Relaxed structures from a DFT study of P on Si's site next to interstitial O in SiO2 (P3221)

They can include metastable forms, forms that only their symmetry keeps from distorting, and reference structures, such as a clean host or a free molecule. Many lattices were held, and may come from another functional. Learned potentials proposed many of the starting structures, and made any amorphous part.

A supercell with the defect (97 O, 1 P and 47 Si atoms, net moment 1 μB), relaxed in HSE06:
145
Lattice="-12.2981 4.2602 0 -2.4596 -12.7805 0 7.3788 4.2602 10.8321" pbc="T T T"
Si -6.064 -1.991 0.012
Si -8.547 2.22 0.027
Si -1.196 -2.11 0.117
O -2.19 -6.216 0.409
O -12.069 -5.915 0.621
O -9.547 -1.752 0.648
O -4.627 -10.261 0.663
O -7.106 -6.022 0.673
O -4.601 -1.789 0.655
O -7.103 2.456 0.694
O -12.039 2.374 0.757
O -4.644 -6.774 1.137
O -9.601 -6.681 1.135
O -12.021 -2.484 1.136
O -4.621 1.752 1.145
O -2.18 -11.037 1.151
O -7.081 -2.466 1.169
O -9.557 1.679 1.166
O -2.187 -2.671 1.255
Si -1.229 -6.51 1.663
Si -3.623 -10.775 1.816
Si -6.09 -6.547 1.81
Si -11.054 -6.418 1.775
Si -3.64 -2.307 1.845
Si -8.534 -2.215 1.813
Si -6.062 1.971 1.825
Si -10.976 1.931 1.888
O -6.591 -7.943 2.438
O -11.556 -7.807 2.413
O -1.682 -7.836 2.453
O -4.218 -3.66 2.482
O -9.042 -3.587 2.484
O -6.517 0.58 2.497
O -1.692 0.638 2.476
O -1.311 -5.211 2.61
O 0.851 -3.684 2.635
O -10.98 -5.29 2.934
O -3.519 -9.649 2.964
O -6.026 -5.461 3.001
O -3.544 -1.156 2.972
O -8.47 -1.081 2.954
O 1.432 -1.141 2.974
O -6 3.097 2.977
Si -0.342 -4.317 3.528
Si -7.521 -8.545 3.613
Si -2.598 -8.496 3.603
Si -5.12 -4.298 3.647
Si -9.994 -4.216 3.618
Si -7.51 0.013 3.64
Si -2.622 -0.008 3.624
Si -9.965 4.3 3.591
O -8.448 -7.393 4.245
O -1.195 -3.135 4.21
O -10.924 -3.025 4.249
O -8.386 1.22 4.242
O -3.562 -7.386 4.256
O -6.063 -3.159 4.281
O -3.565 1.116 4.286
O 1.385 1.155 4.262
O 0.175 -5.306 4.687
O -9.092 -4.917 4.743
O -8.98 3.717 4.727
O -1.645 -9.11 4.753
O -4.17 -4.896 4.808
O -6.65 -0.665 4.829
O -1.679 -0.629 4.777
O -4.138 3.622 4.783
Si -8.541 -6.276 5.402
Si -3.645 -6.285 5.43
P 1.329 -6.221 5.418
Si -6.092 -2.044 5.447
Si -1.18 -2.032 5.388
Si -3.625 2.245 5.439
Si -8.488 2.338 5.4
Si 1.322 2.288 5.408
O 2.15 -4.882 5.452
O 0.307 -1.848 5.972
O -2.19 -6.052 6.074
O -7.095 -6 6.06
O -4.621 -1.805 6.06
O -2.166 2.511 6.066
O 2.768 2.547 6.071
O -7.038 2.566 6.061
O -9.628 -2.576 6.162
O -4.651 -6.803 6.577
O 0.357 -6.716 6.563
O -7.039 -2.582 6.632
O -2.152 -2.51 6.583
O 2.793 -2.369 6.57
O -4.621 1.747 6.609
O 0.308 1.785 6.556
O -7.082 6.003 6.561
Si -6.099 -6.519 7.222
Si -1.131 -6.484 7.199
Si -3.607 -2.269 7.229
Si 1.312 -2.219 7.178
Si -6.086 2.005 7.234
Si -1.14 2.027 7.211
Si 3.779 2.032 7.222
Si -8.496 -2.49 7.301
O -6.671 0.633 7.841
O -1.589 -7.867 7.886
O -4.097 -3.643 7.912
O 0.833 -3.576 7.897
O -1.659 0.651 7.86
O 3.236 0.667 7.874
O -4.191 4.894 7.864
O 3.723 -5.412 8.201
O -8.737 -3.782 8.222
O -1.046 -5.343 8.327
O 1.291 -1.044 8.285
O -5.981 -5.41 8.383
O -3.534 -1.119 8.359
O -6.012 3.1 8.415
O -1.033 3.155 8.358
O 3.904 3.152 8.375
Si -7.656 -0.043 8.928
Si -5.05 -4.279 9.049
Si -0.12 -4.223 9.021
Si -2.597 0.019 9.008
Si 2.268 0.022 8.99
Si -5.09 4.258 9.041
Si -0.095 4.281 9.021
Si 2.372 -8.58 9.167
O 3.638 -3.216 9.569
O 1.424 -7.378 9.672
O -5.99 -3.142 9.685
O -1.083 -3.118 9.689
O -3.537 1.151 9.662
O 1.359 1.153 9.682
O -6.033 5.38 9.71
O -1.053 5.403 9.664
O -6.745 -0.685 10.101
O 3.178 -0.686 10.117
O -4.15 -4.913 10.23
O 0.786 -4.885 10.178
O -1.651 -0.598 10.158
O -4.121 3.657 10.184
O 0.825 3.657 10.191
O 5.571 3.542 10.433
Si 3.674 -2.09 10.726
Si 1.31 -6.258 10.83
Si -6.128 -1.995 10.804
Si -1.171 -1.979 10.829
Si -3.616 2.268 10.823
